Relaxed point defects in BiSbTe3 (P2/m)

Each is one defect in a periodic cell, named by the atoms that it adds and removes. Nearby atoms may have rearranged, and its site needn't be the most stable one. Unless it was free, the lattice is the bulk crystal's, which may come from another functional.

One interstitial S atom (Bi10SSb10Te30, charge +2), relaxed in r2SCAN+rVV10:
51
Lattice="-7.5208 8.677 -0.001 5.0205 4.3385 10.4199 2.5003 8.677 -10.4188" pbc="T T T"
Sb 1.022 10.844 -8.642
Bi -2.532 13.082 -8.307
Te 0.077 8.746 -6.818
Te 0.099 12.993 -6.766
Te -3.865 15.247 -6.732
Te 4.142 10.241 -5.29
Te -1.218 6.532 -3.838
Te -1.24 10.905 -3.805
Te 2.37 13.064 -3.79
Te -1.283 15.27 -3.841
Te -5.157 13.013 -3.74
Te 2.313 8.721 -3.613
Sb 1.153 15.18 -2.184
Bi -2.441 8.721 -2.068
Bi -2.539 13.061 -2.118
Bi 4.97 13.082 -2.075
Sb 1.112 6.34 -1.99
Sb -6.289 10.795 -2.049
Sb 1.173 10.948 -1.993
Bi -2.42 17.434 -1.938
Te -0.018 4.373 -0.117
Te -3.776 10.884 -0.091
Te 3.667 15.249 -0.087
Te -3.677 6.497 -0.003
Te 3.728 6.556 -0.019
Te 0 8.702 -0.021
Te 3.711 10.912 -0.038
Te -0.058 13.105 -0.029
Te -0.008 17.364 0.008
Bi -5.023 8.626 1.764
Bi 2.587 4.505 1.891
Sb -1.255 10.876 1.918
Sb 6.255 10.864 1.933
Sb -1.177 6.587 2.031
Bi 2.494 8.778 2.026
Bi 2.405 13.076 1.998
Sb -1.241 15.267 1.98
S 1.085 2.183 2.818
Te -2.467 8.708 3.594
Te -2.457 13.012 3.64
Te 1.255 6.535 3.746
Te 5.09 8.743 3.675
Te 1.167 10.905 3.732
Te 1.171 15.237 3.767
Te 3.807 6.482 6.546
Te -0.093 8.704 6.634
Te -0.06 12.992 6.719
Te -3.5 10.937 6.796
Bi 2.527 8.612 8.203
Sb -1.041 10.835 8.513
Te 4.974 4.316 10.315

One interstitial S atom (Bi10SSb10Te30, charge -1, atomic moments summing to 0.6 μB), loosely relaxed in r2SCAN+rVV10:
51
Lattice="-7.5208 8.677 -0.001 5.0205 4.3385 10.4199 2.5003 8.677 -10.4188" pbc="T T T"
S 2.277 10.379 -8.619
Bi -2.516 13.1 -8.457
Te -0.185 8.224 -6.663
Te 0.008 13.256 -6.721
Te -3.886 15.235 -6.732
Sb 1.467 10.694 -6.335
Te -1.18 10.844 -3.851
Te 2.497 8.732 -3.779
Te -5.123 13.02 -3.751
Te -1.233 15.182 -3.843
Te -1.269 6.441 -3.743
Te 2.445 13.062 -3.708
Bi -2.445 17.335 -2.168
Bi -2.486 8.693 -2.083
Sb -6.277 10.819 -2.075
Sb 1.292 10.826 -2.087
Bi -2.496 13.025 -2.113
Bi 5.091 13.022 -2.079
Sb 1.155 6.365 -1.959
Sb 1.347 15.209 -1.995
Te 0.075 4.382 -0.137
Te 0.026 8.701 -0.08
Te -3.8 10.86 -0.054
Te 3.769 10.858 -0.091
Te -0.008 12.993 -0.097
Te -3.719 15.209 -0.093
Te 0.064 17.39 -0.115
Te -3.716 6.58 -0.024
Te 3.79 15.159 -0.044
Sb -1.244 6.576 1.912
Sb -1.265 10.836 1.894
Sb 6.267 10.82 1.9
Bi 2.484 13.017 1.904
Sb -1.148 15.204 1.857
Bi 2.56 4.482 1.98
Bi 2.499 8.734 1.967
Bi -5.326 9.002 2.11
Te 5.135 8.621 3.573
Te -2.45 8.67 3.557
Te -2.332 13.087 3.563
Te 1.251 6.57 3.696
Te 1.156 10.844 3.669
Te 1.272 15.216 3.674
Te 1.926 2.497 4.231
Te 3.821 6.537 6.6
Te 0.022 8.512 6.59
Te -3.498 10.832 6.61
Te -0.019 13.043 6.626
Sb -1.118 10.823 8.338
Bi 2.48 8.662 8.389
Te -2.378 12.734 10.096

One interstitial S atom (Bi10SSb10Te30, charge +1, atomic moments summing to 0.6 μB), relaxed in r2SCAN+rVV10:
51
Lattice="-7.5208 8.677 -0.001 5.0205 4.3385 10.4199 2.5003 8.677 -10.4188" pbc="T T T"
Bi -2.45 12.935 -8.557
Sb 1.277 10.854 -8.432
Te 0.044 13.035 -6.75
Te 0.104 8.627 -6.746
Te -4.232 14.41 -6.561
S -3.52 16.64 -6.187
Te -1.218 6.545 -3.79
Te -1.253 10.876 -3.842
Te -1.162 15.221 -3.803
Te 2.308 8.737 -3.661
Te 2.406 13.01 -3.727
Te -5.202 12.977 -3.586
Bi -2.535 8.708 -2.109
Bi -2.496 13.043 -2.098
Bi 5.046 13 -2.131
Bi -2.512 17.37 -2.134
Sb 1.177 10.877 -2.004
Sb 1.232 15.186 -2.026
Sb 1.175 6.539 -1.943
Sb -6.341 10.784 -1.933
Te 3.776 6.599 -0.088
Te 3.681 10.863 -0.086
Te -3.736 10.953 -0.053
Te 3.81 15.161 -0.052
Te -0.024 17.357 -0.073
Te -0.039 4.351 0.013
Te -3.803 6.555 -0.022
Te -0.093 8.711 -0.04
Te 0.004 13.099 -0.024
Te 7.483 12.971 0.067
Sb 6.108 10.74 1.945
Sb -1.252 15.196 1.947
Bi 2.504 4.49 1.965
Sb -1.269 6.557 1.982
Bi 2.393 8.713 1.969
Bi -4.948 8.89 1.996
Sb -1.219 10.946 2.004
Bi 2.523 13.031 1.985
Te 4.93 8.604 3.649
Te -2.359 8.762 3.642
Te 1.264 2.391 3.698
Te 1.171 6.564 3.745
Te 1.213 10.89 3.745
Te -2.433 13.057 3.678
Te 1.199 15.17 3.71
Te 3.809 6.551 6.638
Te -3.71 10.878 6.56
Te -0.075 8.739 6.69
Te -0.136 13.076 6.699
Bi 2.508 8.719 8.356
Sb -1.282 10.838 8.377

One interstitial Ni atom (Bi10NiSb10Te30, charge +2, atomic moments summing to 1.7 μB), relaxed in r2SCAN+rVV10:
51
Lattice="-7.5208 8.677 -0.001 5.0205 4.3385 10.4199 2.5003 8.677 -10.4188" pbc="T T T"
Sb 1.262 10.787 -8.437
Bi -2.461 13.033 -8.363
Te 0.069 8.675 -6.722
Te 0.124 12.944 -6.741
Te -3.731 15.286 -6.658
Te 3.79 10.736 -6.625
Ni -2.477 17.326 -5.217
Te -1.181 6.514 -3.796
Te -1.183 10.868 -3.774
Te -1.288 15.304 -3.806
Te -1.286 19.424 -3.779
Te 2.569 8.682 -3.709
Te -5.125 12.995 -3.715
Te 2.384 13.077 -3.688
Bi -2.455 8.665 -2.063
Bi -2.554 13.001 -2.072
Bi 4.966 12.998 -2.063
Sb 1.259 6.462 -1.999
Sb -6.293 10.794 -2.04
Sb 1.213 10.894 -1.997
Sb 1.263 15.242 -1.997
Bi -2.504 17.346 -1.856
Te -3.764 6.492 -0.074
Te -3.731 10.895 -0.051
Te 0.007 4.391 0.006
Te 3.739 6.462 0.036
Te 0.001 8.674 -0.009
Te -0.006 12.957 -0.004
Te 7.482 13 -0.041
Te 3.759 15.181 -0.011
Te 0.046 17.373 0.026
Te 3.77 10.864 0.06
Bi -5.01 8.68 1.847
Sb -1.219 6.449 1.986
Bi 2.45 8.683 2.045
Sb -1.246 10.91 1.989
Sb 6.233 10.9 1.972
Sb -1.225 15.236 2.024
Bi 2.551 4.346 2.06
Bi 2.454 13.034 2.076
Te -2.569 8.661 3.711
Te 5.1 8.676 3.678
Te -2.39 13.042 3.703
Te 1.191 6.485 3.757
Te 1.185 10.84 3.784
Te 1.224 15.223 3.775
Te 3.806 6.471 6.631
Te -0.061 8.672 6.712
Te -0.078 13.025 6.722
Bi 2.582 8.66 8.336
Sb -1.222 10.79 8.423

One interstitial Ni atom (Bi10NiSb10Te30, charge +4, atomic moments summing to 1.7 μB), loosely relaxed in r2SCAN+rVV10:
51
Lattice="-7.5208 8.677 -0.001 5.0205 4.3385 10.4199 2.5003 8.677 -10.4188" pbc="T T T"
Sb 1.23 10.775 -8.401
Bi -2.461 13.029 -8.355
Te 0.058 8.674 -6.709
Te 0.126 12.949 -6.726
Te 3.762 10.728 -6.578
Te -3.743 15.267 -6.636
Ni -2.534 17.373 -5.222
Te -1.167 6.516 -3.797
Te 2.608 8.725 -3.771
Te -1.169 10.888 -3.796
Te -1.257 15.302 -3.846
Te -1.264 19.449 -3.799
Te -5.121 12.993 -3.735
Te 2.378 13.082 -3.715
Bi -2.434 8.674 -2.074
Sb -6.271 10.758 -2.107
Bi -2.544 12.999 -2.081
Bi 4.974 12.989 -2.084
Sb 1.26 6.441 -2.004
Sb 1.225 10.914 -2.01
Sb 1.256 15.238 -2.021
Bi -2.489 17.35 -1.894
Te -3.765 6.494 -0.072
Te -3.737 10.885 -0.054
Te 0.021 4.433 -0.002
Te 0.002 8.68 -0.005
Te -0.005 12.928 -0.021
Te 7.483 13.004 -0.04
Te -3.772 15.143 0.044
Te 3.767 15.186 0.003
Te 0.044 17.365 0.027
Te 3.775 10.863 0.06
Bi -5.026 8.679 1.877
Sb -1.21 6.447 1.976
Sb -1.266 10.898 2.008
Sb 6.235 10.914 1.976
Bi 2.552 4.349 2.074
Bi 2.442 8.68 2.056
Bi 2.434 13.023 2.086
Sb -1.242 15.263 2.092
Te -2.593 8.641 3.747
Te 5.09 8.692 3.712
Te -2.394 13.037 3.731
Te 1.177 6.472 3.777
Te 1.169 10.827 3.798
Te 1.22 15.214 3.803
Te 3.812 6.476 6.605
Te -0.052 8.672 6.703
Te -0.06 12.997 6.69
Bi 2.583 8.653 8.326
Sb -1.208 10.771 8.432

One interstitial Ni atom (Bi10NiSb10Te30, charge +1, atomic moments summing to 0.8 μB), relaxed in r2SCAN+rVV10:
51
Lattice="-7.5208 8.677 -0.001 5.0205 4.3385 10.4199 2.5003 8.677 -10.4188" pbc="T T T"
Sb 1.228 10.885 -8.413
Bi -2.523 13.075 -8.366
Te 0.085 8.652 -6.732
Te 0.044 12.972 -6.698
Te 3.647 10.894 -6.609
Te -3.877 15.16 -6.626
Te -1.216 6.44 -3.855
Te -1.203 10.857 -3.838
Te -1.236 15.176 -3.774
Te 2.417 8.667 -3.708
Te -5.104 12.952 -3.712
Te 2.414 13.042 -3.721
Bi -2.482 8.646 -2.184
Sb 1.253 6.429 -2.06
Bi -2.501 12.962 -2.063
Sb -6.31 10.801 -1.969
Sb 1.232 10.843 -2.043
Bi 4.992 13.002 -2.005
Sb 1.223 15.166 -2.032
Bi -2.511 17.319 -2.019
Te 0.031 8.636 -0.091
Te 0.013 4.295 -0.042
Te 3.724 6.478 -0.024
Te -3.694 6.628 0.045
Te -3.761 10.777 -0.015
Te 3.725 10.841 -0.011
Te -0.017 12.969 0.001
Te 7.492 12.996 -0.008
Te 3.734 15.193 -0.002
Te -0.019 17.328 0.014
Ni -2.211 8.943 1.121
Bi 2.477 4.335 2.047
Sb -1.207 6.541 2.049
Bi 2.506 8.654 2.024
Sb 6.264 10.842 1.968
Bi 2.539 13.051 2.034
Sb -1.236 15.235 1.973
Bi -5.125 8.708 2.121
Sb -1.105 11.024 2.073
Te -2.46 8.645 3.711
Te 5.098 8.644 3.672
Te -2.443 13.006 3.716
Te 1.21 15.209 3.737
Te 1.273 6.503 3.802
Te 1.265 10.825 3.805
Te 3.803 6.494 6.67
Te -0.103 8.647 6.733
Te -3.718 10.833 6.677
Te -0.114 12.979 6.681
Bi 2.548 8.672 8.368
Sb -1.287 10.862 8.392

One interstitial Ni atom (Bi10NiSb10Te30, charge +3, atomic moments summing to 0.9 μB), loosely relaxed in r2SCAN+rVV10:
51
Lattice="-7.5208 8.677 -0.001 5.0205 4.3385 10.4199 2.5003 8.677 -10.4188" pbc="T T T"
Sb 1.127 10.806 -8.527
Bi -2.526 13.107 -8.294
Te 0.05 8.697 -6.73
Te 0.093 12.992 -6.745
Te -3.813 15.226 -6.594
Te 3.641 10.84 -6.539
Te -1.194 6.517 -3.806
Te -1.193 10.85 -3.787
Te -5.092 12.993 -3.759
Te -1.211 15.19 -3.799
Te 2.43 8.692 -3.721
Te 2.416 13.06 -3.695
Te -1.242 19.523 -3.66
Sb 1.26 6.458 -2.098
Sb -6.276 10.755 -2.102
Bi -2.5 12.98 -2.061
Sb 1.192 15.157 -2.063
Bi -2.415 8.679 -2.028
Sb 1.259 10.851 -2.01
Bi 4.985 13.095 -1.965
Bi -2.561 17.267 -2
Te 0.008 0.027 0.004
Te -0.003 4.39 0.029
Te -3.786 6.5 -0.002
Te 0.031 8.663 -0.031
Te -3.758 10.842 -0.02
Te 3.769 10.856 0.007
Te 0.011 13.028 -0.048
Te -3.773 15.156 0.003
Te 3.764 15.229 0.01
Te -0.032 17.314 0.075
Sb -1.164 6.352 1.877
Sb -1.166 10.816 1.874
Sb -1.175 15.344 1.934
Bi 2.535 8.668 2.033
Sb 6.276 10.911 2.024
Bi 2.459 13.021 2.04
Bi 2.549 4.314 2.097
Bi -4.999 8.74 2.096
Te 1.201 6.492 3.74
Te 5.123 8.698 3.697
Te -2.392 8.802 3.737
Te 1.207 10.832 3.727
Te -2.425 12.816 3.759
Te 1.186 15.194 3.771
Ni -3.877 10.785 4.276
Te 3.798 6.512 6.63
Te -0.064 8.709 6.682
Te -0.058 12.993 6.679
Bi 2.543 8.699 8.368
Sb -1.152 10.832 8.354

One interstitial Ni atom (Bi20NiSb20Te60), loosely relaxed in r2SCAN+rVV10:
101
Lattice="10.0211 4.3385 -10.4178 -2.5003 13.0155 10.4188 12.5413 4.3385 10.4209" pbc="T T T"
Te 7.593 4.324 -6.715
Te 11.208 6.506 -6.642
Te 6.35 6.476 -3.769
Te 13.865 6.476 -3.757
Te 9.969 4.304 -3.709
Te 9.97 8.653 -3.713
Bi 5.043 4.328 -2.026
Sb 8.78 6.489 -2.008
Sb 16.291 6.493 -1.982
Bi 12.554 8.662 -2.034
Sb 8.775 10.836 -2.008
Te 3.766 2.155 0
Te 7.545 4.315 -0.01
Te 3.752 6.489 -0.016
Te 11.297 6.476 -0.005
Te 7.531 8.657 -0.008
Te 15.053 8.667 -0.004
Te 11.289 10.835 -0.006
Te 7.53 13.002 -0.006
Te 11.284 15.172 0.002
Bi 10.042 4.308 2.049
Sb 6.285 6.485 1.977
Sb 13.8 6.489 2.011
Bi 10.029 8.654 2.02
Bi 17.545 8.662 2.029
Sb 6.289 10.828 1.981
Sb 13.807 10.838 1.985
Sb 21.312 10.831 2.025
Bi 10.019 12.998 2.033
Sb 6.288 15.171 1.993
Sb 13.792 15.165 2.006
Bi 10.02 17.347 2.032
Bi 2.5 4.331 2.051
Bi 2.518 8.661 2.054
Bi 17.551 13.02 2.053
Te 5.092 4.335 3.701
Te 8.716 6.49 3.743
Te 5.11 8.665 3.692
Te 12.626 8.678 3.691
Te 5.102 13.008 3.693
Te 12.606 13.006 3.704
Te 12.61 17.362 3.707
Te 1.251 6.517 3.819
Te 16.241 6.501 3.765
Te 8.712 10.83 3.757
Te 16.235 10.852 3.755
Te 20.104 12.977 3.757
Te 16.192 15.146 3.814
Te 8.712 15.18 3.765
Te 11.378 10.79 6.588
Te 11.386 15.195 6.578
Te 7.463 4.347 6.718
Te 3.848 6.482 6.655
Te 11.363 6.51 6.659
Te -0.056 8.65 6.711
Te 14.999 8.638 6.703
Te 7.465 8.658 6.714
Te 3.865 10.824 6.655
Te 7.448 12.992 6.665
Te 14.99 12.979 6.696
Te 3.858 15.155 6.661
Te 18.885 15.162 6.651
Te 14.998 17.354 6.698
Bi 10.08 13.002 8.256
Bi 10.042 4.344 8.388
Sb 6.275 6.503 8.42
Sb 13.792 6.501 8.425
Bi 2.54 8.665 8.387
Bi 10.051 8.679 8.387
Sb -1.246 10.847 8.411
Sb 13.794 10.81 8.381
Sb 6.273 10.852 8.404
Bi 2.527 12.998 8.393
Bi 17.57 12.996 8.38
Sb 6.274 15.155 8.409
Sb 13.798 15.203 8.372
Bi 10.063 17.323 8.381
Bi 17.579 17.344 8.386
Te 8.791 6.515 10.422
Te 12.568 8.636 10.388
Te 5.031 8.685 10.419
Te 8.835 10.906 10.431
Te -2.49 13.007 10.416
Te 5.017 12.999 10.412
Te 12.573 13.008 10.369
Te 8.844 15.088 10.443
Te 16.301 15.166 10.406
Te 12.567 17.35 10.385
Te 16.312 19.511 10.418
Ni 10.262 12.926 11.587
Sb 11.364 10.77 12.446
Sb 3.777 15.176 12.424
Bi 7.457 13.007 12.535
Sb 11.34 15.184 12.471
Bi 15.052 17.326 12.463
Te 10.071 13.036 14.176
Te 6.174 15.224 14.231
Te 13.796 15.164 14.238
Te 10.095 17.407 14.167
Te 8.858 15.175 17.076
Te 12.493 17.309 17.122
